Relaxed crystal structures

LiMnFe2O4 (P-1), relaxed in r2SCAN+U:
{"group": "P-1", "cell": {"a": 3.031, "b": 5.272, "c": 5.318, "alpha": 110.02, "beta": 90.97, "gamma": 91.01}, "sites": [["Li", "1a", 0, 0, 0], ["Mn", "1e", 0.5, 0.5, 0], ["Fe", "1f", 0.5, 0, 0.5], ["Fe", "1g", 0, 0.5, 0.5], ["O", "2i", 0.0184, 0.7444, 0.2657], ["O", "2i", 0.4925, 0.2705, 0.2669]]}

LiFe3O4 (P-1), relaxed in r2SCAN+U:
{"group": "P-1", "cell": {"a": 3.025, "b": 5.211, "c": 5.237, "alpha": 108.42, "beta": 91.08, "gamma": 90.65}, "sites": [["Li", "1a", 0, 0, 0], ["Fe", "1e", 0.5, 0.5, 0], ["Fe", "1f", 0.5, 0, 0.5], ["Fe", "1g", 0, 0.5, 0.5], ["O", "2i", 0.0192, 0.7506, 0.2666], ["O", "2i", 0.4924, 0.2776, 0.2618]]}

LiNiFe2O4 (P-1), relaxed in r2SCAN+U:
{"group": "P-1", "cell": {"a": 2.977, "b": 5.21, "c": 5.18, "alpha": 110.01, "beta": 90.85, "gamma": 90.94}, "sites": [["Li", "1a", 0, 0, 0], ["Ni", "1e", 0.5, 0.5, 0], ["Fe", "1f", 0.5, 0, 0.5], ["Fe", "1g", 0, 0.5, 0.5], ["O", "2i", 0.0182, 0.7392, 0.255], ["O", "2i", 0.4931, 0.27, 0.2599]]}
